Relaxed structures: R-3m Cs2O(0001) on Fm-3m ZrO2(111)

3 cells of Cs2O(0001) on 4 of ZrO2(111), with [1-100] along [10-1]; the film is strained by −0.1% and −0.1% in the plane and +0.4% along its normal. The learned potential PET-MAD placed the film on the substrate, for up to three pairs of terminations. DFT then relaxed up to 6 Å on each side of the interface, with the rest of the substrate held and the rest of the film rigid, and the same atoms of each slab alone.

The interface (18 Cs, 65 O and 28 Zr atoms), relaxed in r2SCAN+rVV10:
111
Lattice="7.1852 0 0 -3.5926 6.2226 0 0 0 51.2" pbc="T T F"
O 0.003 2.074 6.656
O 3.596 2.074 6.656
O -1.793 5.186 6.656
O 1.799 5.186 6.656
Zr 1.795 3.103 7.45
Zr 5.387 3.103 7.45
Zr -0.002 6.214 7.45
Zr 3.591 6.214 7.45
O 1.798 1.035 8.19
O 5.391 1.035 8.19
O 0.002 4.146 8.19
O 3.595 4.146 8.19
O -1.796 3.109 9.598
O 1.797 3.109 9.598
O -3.592 6.221 9.598
O 0.001 6.221 9.598
Zr 1.792 1.035 10.344
Zr 5.385 1.035 10.344
Zr -0.005 4.146 10.344
Zr 3.588 4.146 10.344
O 0.001 2.072 11.072
O 3.593 2.072 11.072
O -1.796 5.184 11.072
O 1.797 5.184 11.072
O 1.796 1.037 12.542
O 5.389 1.037 12.542
O 0 4.148 12.542
O 3.593 4.148 12.542
Zr 0 2.074 13.276
Zr 3.593 2.074 13.276
Zr -1.796 5.186 13.276
Zr 1.796 5.186 13.276
O 0 0 14.009
O 3.593 0 14.009
O -1.796 3.111 14.009
O 1.796 3.111 14.009
O 0 2.074 15.476
O 3.593 2.074 15.476
O -1.796 5.186 15.476
O 1.796 5.186 15.476
Zr 0 0 16.209
Zr 3.593 0 16.209
Zr -1.796 3.111 16.209
Zr 1.796 3.111 16.209
O 1.796 1.037 16.942
O 5.389 1.037 16.942
O 0 4.148 16.942
O 3.593 4.148 16.942
O 0 0 18.409
O 3.593 0 18.409
O -1.796 3.111 18.409
O 1.796 3.111 18.409
Zr 1.796 1.037 19.142
Zr 5.389 1.037 19.142
Zr 0 4.148 19.142
Zr 3.593 4.148 19.142
O 0 2.074 19.876
O 3.593 2.074 19.876
O -1.796 5.186 19.876
O 1.796 5.186 19.876
O 5.395 1.044 21.324
O 1.788 1.006 21.377
O -0.034 4.157 21.374
O 3.625 4.165 21.363
Zr -0.011 2.069 22.078
Zr 3.6 2.071 22.081
Zr -1.8 5.183 22.059
Zr 1.797 5.195 22.081
O 3.647 0.029 22.842
O 1.807 3.123 22.769
O 7.129 0.016 22.861
O 5.377 3.056 22.866
O -1.783 5.198 24.178
O 0.072 2.11 24.257
O 3.516 2.091 24.28
O 1.777 5.116 24.286
Zr 1.793 3.112 24.923
Zr -1.792 3.134 24.99
Zr -3.567 6.216 24.987
Zr -0.028 6.21 24.972
O 5.401 1.051 25.712
O 1.779 0.946 25.832
O -0.088 4.175 25.826
O 3.672 4.191 25.805
Cs 1.807 3.063 28.848
Cs 5.404 0.987 28.941
Cs -1.786 5.139 28.857
O 2.987 1.008 30.445
O -0.562 3.069 30.449
O 3 5.115 30.456
Cs 0.624 0.989 31.916
Cs 4.2 3.073 31.914
Cs 0.6 5.131 31.914
Cs 3.004 0.993 35.315
Cs -0.589 3.067 35.315
Cs 3.004 5.141 35.315
O 0.61 0.993 36.837
O 4.202 3.067 36.837
O 0.61 5.141 36.837
Cs 5.399 0.993 38.359
Cs 1.807 3.067 38.359
Cs -1.786 5.141 38.359
Cs 0.622 1.001 41.758
Cs 4.214 3.076 41.758
Cs 0.622 5.15 41.758
O 5.405 0.993 43.236
O 1.812 3.067 43.236
O -1.781 5.141 43.236
Cs 3.009 0.993 44.786
Cs -0.584 3.067 44.786
Cs 3.009 5.141 44.786

The strained slab of R-3m Cs2O(0001) alone (18 Cs and 9 O atoms), relaxed in r2SCAN+rVV10:
27
Lattice="7.1852 0 0 -3.5926 6.2226 0 0 0 28.8" pbc="T T F"
Cs 5.397 0.991 6.474
Cs 1.805 3.07 6.478
Cs -1.791 5.143 6.478
O 3.003 0.995 7.988
O -0.592 3.068 7.987
O 3.002 5.144 7.996
Cs 0.607 0.996 9.498
Cs 4.202 3.064 9.499
Cs 0.607 5.143 9.499
Cs 3.005 0.994 12.826
Cs -0.588 3.068 12.826
Cs 3.005 5.142 12.826
O 0.611 0.994 14.348
O 4.203 3.068 14.348
O 0.611 5.142 14.348
Cs 5.4 0.994 15.871
Cs 1.808 3.068 15.871
Cs -1.785 5.142 15.871
Cs 0.623 1.002 19.27
Cs 4.215 3.076 19.27
Cs 0.623 5.151 19.27
O 5.406 0.994 20.747
O 1.813 3.068 20.747
O -1.78 5.142 20.747
Cs 3.01 0.994 22.297
Cs -0.583 3.068 22.297
Cs 3.01 5.143 22.297
